Relaxed structures from a DFT study of these cases:
- tetrakis(dimethylamido)hafnium adsorbed on 4H-SiC(0001), with one H on each top Si atom
- the reaction Si-H* + Hf(NMe2)4 → Si-Hf(NMe2)3* + HNMe2 (Hf(NMe2)4 = tetrakis(dimethylamido)hafnium) on 4H-SiC(0001), with one H on each top Si atom
- the reaction Si-H* + Hf(NMe2)4 → Si-NMe2* + HfH(NMe2)3 (Hf(NMe2)4 = tetrakis(dimethylamido)hafnium) on 4H-SiC(0001), with one H on each top Si atom

They can include metastable forms and reference structures, such as a clean host or a free molecule. Learned potentials proposed many of the starting structures, and made any amorphous part.

A slab (C50H29NSi48), relaxed in r2SCAN+rVV10 with the first 36 atoms held:
128
Lattice="10.6518 0 0 -5.3259 9.2248 0 0 0 32.5" pbc="T T F"
H 0 0 6
H 5.326 0 6
H 2.663 1.537 6
H 7.989 1.537 6
H 0 3.075 6
H 5.326 3.075 6
H -2.663 4.612 6
H 2.663 4.612 6
H 0 6.15 6
H 5.326 6.15 6
H -2.663 7.687 6
H 2.663 7.687 6
C 0 0 7.098
C 5.326 0 7.098
C 2.663 1.537 7.098
C 7.989 1.537 7.098
C 0 3.075 7.098
C 5.326 3.075 7.098
C -2.663 4.612 7.098
C 2.663 4.612 7.098
C 0 6.15 7.098
C 5.326 6.15 7.098
C -2.663 7.687 7.098
C 2.663 7.687 7.098
Si 3.551 0 7.729
Si 8.877 0 7.729
Si 0.888 1.537 7.729
Si 6.214 1.537 7.729
Si -1.775 3.075 7.729
Si 3.551 3.075 7.729
Si 0.888 4.612 7.729
Si 6.213 4.612 7.729
Si -1.775 6.15 7.729
Si 3.551 6.15 7.729
Si -4.438 7.687 7.729
Si 0.888 7.687 7.729
C 8.877 0.001 9.616
C 0.886 1.535 9.615
C 6.211 1.541 9.615
C -1.777 3.078 9.615
C 3.55 3.074 9.617
C 0.892 4.612 9.615
C 6.212 4.614 9.62
C 3.553 6.15 9.62
C -1.775 6.15 9.616
C 0.891 7.687 9.615
C 6.212 7.684 9.62
C -1.776 9.222 9.615
Si 5.328 0 10.239
Si 2.661 1.535 10.241
Si 7.987 1.539 10.239
Si -0.001 3.076 10.239
Si 5.324 3.078 10.249
Si -2.664 4.617 10.248
Si 2.667 4.612 10.249
Si 0.002 6.148 10.239
Si -2.665 7.685 10.248
Si 2.667 7.688 10.248
Si 5.325 9.221 10.248
Si 5.325 6.148 10.258
C 5.329 0 12.116
C 2.661 1.534 12.121
C 7.985 1.539 12.117
C -0.002 3.078 12.116
C 5.323 3.079 12.137
C -2.666 4.619 12.134
C 2.668 4.612 12.137
C 0.003 6.148 12.117
C -2.666 7.684 12.134
C 2.671 7.688 12.134
C 5.325 9.22 12.134
C 5.324 6.147 12.151
Si 9.76 1.542 12.743
Si -0.882 7.686 12.744
Si 7.103 0.001 12.757
Si 4.437 1.532 12.75
Si 1.772 3.071 12.75
Si 7.104 3.077 12.757
Si -0.888 4.614 12.757
Si 4.439 4.613 12.799
Si 1.776 6.153 12.757
Si 7.095 6.152 12.792
Si 4.443 7.682 12.792
Si -3.551 9.224 12.765
C 7.104 0.001 14.65
C 4.435 1.523 14.632
C 9.755 1.548 14.619
C 1.765 3.065 14.633
C 7.108 3.076 14.641
C -0.889 4.616 14.649
C 1.774 6.156 14.642
C -0.874 7.684 14.62
C 1.775 -0.001 14.666
C 4.431 4.6 14.724
C 7.087 6.155 14.7
C 4.45 7.677 14.702
Si -0.013 0.029 15.256
Si 2.665 1.541 15.259
Si 7.992 1.54 15.256
Si 5.342 3.036 15.261
Si -0.007 3.072 15.252
Si -2.663 4.611 15.282
Si 2.623 4.607 15.262
Si 0.001 6.154 15.256
Si -2.632 7.69 15.256
Si 2.661 7.687 15.282
Si 0.001 9.217 15.252
Si 5.313 6.126 15.396
H -0.065 0.182 16.731
H 8.011 1.542 16.747
H 5.421 2.883 16.734
H -0.006 3.056 16.743
H 2.453 4.6 16.735
H -0.006 6.17 16.747
H -2.477 7.72 16.731
H -0.015 9.211 16.743
H 2.678 1.564 16.752
H -2.637 4.574 16.772
H 2.615 7.691 16.772
N 5.28 6.066 17.128
H -4.329 7.895 17.405
H 4.239 4.255 17.508
C 4.713 5.073 18.027
C 5.87 7.095 17.973
H 6.65 6.662 18.613
H 5.105 7.542 18.62
H 5.5 4.653 18.666
H 3.961 5.54 18.676
